Relaxed surfaces of CuBa2GaS4 (I-4)

Miller indices refer to the conventional cell with roughly a = 7.1 Å, c = 7.8 Å. A slab's termination, or an adsorbate's site, needn't be the most stable one. Unless it was free, the lattice is the bulk crystal's, which may come from another functional.

A (100) slab (6 Ba, 3 Cu, 3 Ga and 12 S atoms), relaxed in r2SCAN with the first 10 atoms held:
24
Lattice="7.1158 0 0 0 7.7037 0 0 0 26.287" pbc="T T F"
S 6.007 0.834 11.271
S 4.666 4.686 11.458
S 1.872 6.869 12.035
Cu 0 0 13.144
Ba 3.558 1.926 13.144
Ba 0 3.852 13.144
Ga 3.558 5.778 13.144
S 5.244 6.869 14.252
S 2.449 4.686 14.829
S 1.109 0.834 15.016
S 0.697 0.273 8.01
S 5.384 3.035 8.355
Ba 3.476 0.549 9.189
Ga 7.004 1.802 9.445
Ba 7.061 5.622 9.691
Cu 3.76 3.581 9.781
S 1.685 3.018 10.448
S 5.431 3.018 15.84
Cu 3.356 3.581 16.506
Ba 0.055 5.622 16.596
Ga 0.112 1.802 16.842
Ba 3.639 0.549 17.098
S 1.732 3.035 17.932
S 6.419 0.273 18.277

A (101) slab (12 Ba, 6 Cu, 6 Ga and 24 S atoms), relaxed in r2SCAN with the first 20 atoms held:
48
Lattice="7.1158 0 0 0 10.4872 0 0 0 31.4814" pbc="T T F"
Ba 0 1.83 13.127
Ba 3.558 7.074 13.127
S 1.109 5.001 13.762
S 4.666 10.245 13.762
Ba 3.558 3.245 14.434
Ba 0 8.488 14.434
S 1.872 0.97 15.667
Ga 0 4.66 15.741
S 5.43 6.214 15.667
Ga 3.558 9.903 15.741
S 6.007 2.714 16.238
S 2.449 7.958 16.238
Cu 0 0.831 17.047
Cu 3.558 6.074 17.047
S 1.686 4.709 17.296
S 5.244 9.953 17.296
Ba 3.558 2.246 18.354
Ba 0 7.489 18.354
S 1.109 0.173 18.989
S 4.666 5.417 18.989
S 1.638 8.786 8.172
S 4.159 3.656 8.368
Ba 3.89 6.808 8.469
Ba 3.486 0.574 9.156
Ba 0.024 3.604 9.451
S 6.443 0.671 9.826
Ga 0.353 9.118 10.042
S 2.101 5.734 10.53
Ga 3.6 4.03 10.578
S 6 7.443 10.663
S 2.403 2.279 11.37
Cu 0.037 5.881 11.922
S 1.65 9.281 11.935
S 5.375 4.233 11.964
Cu 3.087 0.417 12.404
Ba 7.022 3.565 19.569
Ba 3.518 8.957 20.177
Ga 0.108 10.214 21.042
S 5.48 1.286 21.132
Ga 3.697 5.103 21.059
S 1.959 6.556 21.054
S 2.468 3.16 21.192
S 6.181 8.245 21.21
Cu 7.055 6.224 21.82
Cu 3.364 1.236 21.877
S 5.514 4.806 22.442
S 1.752 10.385 22.642
Ba 0.274 2.573 23.259

A (310) slab (10 Ba, 5 Cu, 5 Ga and 20 S atoms), relaxed in r2SCAN with the first 16 atoms held:
40
Lattice="7.7037 0 0 -3.8519 11.2511 0 0 0 27.6341" pbc="T T F"
Ba -1.926 7.876 11.735
Ga 1.926 7.876 11.735
S 4.686 2.127 12.4
S -0.834 4.96 12.737
Ba 0 0 12.86
Cu 3.852 0 12.86
S 3.018 6.291 12.983
S 0.834 9.124 13.32
Ba 1.926 3.375 13.985
Ga 5.778 3.375 13.985
S -3.018 8.877 14.651
S 3.018 0.46 14.987
Ba 0 6.751 15.11
Cu 3.852 6.751 15.11
S 6.869 1.791 15.234
S 4.686 4.624 15.57
S -2.994 11.147 7.841
S 3.643 2.275 8.225
Ba -0.466 8.958 8.157
S 5.047 7.143 8.802
Cu 4.217 9.205 8.831
Ga 2.106 1.089 9.345
Ba 6.034 1.071 9.535
Ba 3.469 4.755 9.996
S 0.825 6.697 10.099
S 2.958 9.526 10.625
S -0.887 10.72 10.756
S 0.896 2.474 10.869
Cu 0.34 4.641 10.865
Ba 2.052 10.083 16.113
Ga -1.926 10.143 16.25
Cu 0.254 2.052 17.137
S 0.507 4.26 17.206
S 2.779 7.197 17.186
S -0.514 8.817 17.432
Ba 3.404 1.871 17.71
S 0.8 0.064 17.927
Ga 2.206 5.309 18.145
Ba 5.55 6.174 18.174
S 3.511 4.348 19.59

A (211) slab (16 Ba, 8 Cu, 8 Ga and 32 S atoms), relaxed in r2SCAN with the first 24 atoms held:
64
Lattice="10.4872 0 0 -0.8308 12.6462 0 0 0 27.5649" pbc="T T F"
S 4.968 4.409 11.695
S 4.552 10.732 11.695
S 1.468 3.612 11.851
S 1.052 9.935 11.851
S 9.414 0.09 12.136
S 8.999 6.414 12.136
Cu 10.072 2.319 12.312
Cu 9.656 8.642 12.312
Ga 3.413 3.399 13.047
Ga 2.998 9.723 13.047
S 3.463 1.166 13.566
S 3.048 7.489 13.566
Ba 7.242 4.48 13.782
Ba 6.827 10.803 13.782
Ba 0.584 5.56 14.518
Ba 0.169 11.883 14.518
S 10.211 2.407 14.636
S 9.796 8.73 14.636
S 6.711 1.61 14.792
S 6.296 7.933 14.792
S 3.755 4.412 15.077
S 3.34 10.735 15.077
Cu 4.828 0.317 15.253
Cu 4.413 6.64 15.253
Ba 6.977 2.399 7.855
S -0.048 5.869 8.669
S -0.45 12.331 8.733
S 6.77 5.501 8.763
Ba 0.222 9.237 8.786
S 4.152 2.237 8.867
Ba 1.004 2.907 8.95
S 3.354 8.769 9.005
S 6.25 12.184 9.01
Cu 4.714 10.518 9.331
Cu 5.143 4.136 9.521
Ga 8.698 5.317 10.051
Ga 8.263 11.73 10.082
S 8.68 3.054 10.519
Ba 2.086 12.505 10.618
S 8.223 9.514 10.662
Ba 1.994 6.615 10.854
Ba 5.804 7.659 10.898
Ba 6.319 1.263 11.623
Ga 8.602 1.546 16.002
Ga 8.262 7.779 15.988
S 8.325 5.538 16.307
S 7.687 11.924 16.585
Ba 1.846 2.487 17.095
Ba 1.426 8.75 17.094
Ba 5.607 9.483 17.272
Ba 5.832 4.045 17.417
S 4.672 1.033 17.488
S 4.19 6.917 17.649
Cu 9.178 10.697 17.673
S 0.546 11.979 17.726
Cu 9.548 4.423 17.79
S 0.829 5.706 17.78
S 8.571 8.635 18.1
S 8.701 2.446 18.168
Ga 2.679 12.002 18.315
Ga 2.839 5.5 18.643
Ba 7.05 0.173 19.186
S 3.777 10.595 19.527
S 3.544 3.702 19.55
